Relaxed point defects in HgCd4Te5 (R3m)

Each is one defect in a periodic cell, named by the atoms that it adds and removes. Nearby atoms may have rearranged, and its site needn't be the most stable one. Unless it was free, the lattice is the bulk crystal's, which may come from another functional.

One interstitial C atom (CCd32Hg8Te40), relaxed in r2SCAN+rVV10 with the lattice free:
81
Lattice="-4.5819 -7.9509 -0.0011 -9.2326 0.0396 0.1235 -17.9157 -10.8436 -37.329" pbc="T T T"
Hg -29.271 -14.924 -37.19
Hg -23.656 -12.312 -36.867
C -25.215 -13.955 -36.53
Te -18.243 -10.444 -34.727
Te -20.668 -14.602 -34.553
Te -22.829 -10.765 -34.553
Te -25.505 -14.314 -34.395
Cd -23.109 -15.79 -33.704
Cd -20.392 -11.914 -33.668
Cd -27.684 -16.059 -33.634
Cd -25.247 -11.596 -33.369
Te -22.89 -15.852 -30.864
Te -27.442 -15.926 -30.797
Te -20.505 -11.933 -30.833
Te -25.187 -11.871 -30.603
Cd -18.252 -13.329 -29.896
Cd -22.818 -13.218 -29.86
Cd -15.981 -9.207 -29.907
Cd -20.542 -9.291 -29.838
Te -18.203 -13.305 -27.076
Te -15.928 -9.271 -27.085
Te -22.809 -13.249 -27.031
Te -20.531 -9.289 -27.024
Cd -25.101 -14.583 -26.068
Cd -20.511 -14.586 -26.084
Cd -22.849 -10.594 -26.074
Cd -18.211 -10.64 -26.146
Te -15.849 -14.64 -23.368
Te -13.569 -10.659 -23.371
Te -20.472 -14.616 -23.273
Te -18.178 -10.65 -23.321
Cd -15.866 -11.987 -22.406
Cd -13.565 -8.009 -22.402
Cd -20.481 -11.952 -22.345
Cd -18.193 -8.004 -22.346
Te -15.839 -12.006 -19.587
Te -13.539 -8.024 -19.581
Te -20.441 -11.982 -19.526
Te -18.16 -8.02 -19.529
Hg -22.747 -13.31 -18.588
Hg -18.134 -13.326 -18.59
Hg -15.839 -9.351 -18.62
Hg -20.462 -9.332 -18.549
Te -11.192 -9.394 -15.852
Te -8.899 -5.421 -15.881
Te -15.812 -9.37 -15.793
Te -13.517 -5.395 -15.765
Cd -13.497 -10.725 -14.923
Cd -11.186 -6.74 -14.905
Cd -18.108 -10.684 -14.822
Cd -15.83 -6.719 -14.83
Te -13.467 -10.747 -12.103
Te -11.139 -6.768 -12.081
Te -18.082 -10.693 -11.995
Te -15.803 -6.737 -12.004
Cd -13.463 -8.082 -11.189
Cd -6.568 -4.118 -11.176
Cd -8.845 -8.099 -11.08
Cd -11.187 -4.112 -11.137
Te -13.426 -8.126 -8.373
Te -6.538 -4.134 -8.355
Te -8.806 -8.11 -8.251
Te -11.174 -4.151 -8.319
Cd -15.686 -9.458 -7.359
Cd -11.15 -9.441 -7.362
Cd -13.472 -5.502 -7.377
Cd -8.844 -5.411 -7.359
Te -13.462 -5.451 -4.576
Te -8.828 -5.382 -4.523
Te -10.899 -1.519 -4.54
Te -6.518 -1.467 -4.533
Cd -4.07 -2.738 -3.938
Cd -6.532 -6.834 -3.766
Cd -11.144 -6.738 -3.621
Cd -8.66 -2.844 -3.248
Te -4.43 -3.302 -1.243
Te -7.088 -7.462 -1.057
Te -11.052 -6.828 -0.782
Te -9.067 -2.512 -0.356
Hg -13.654 -7.414 -0.345
Hg -6.889 -4.994 -0.114
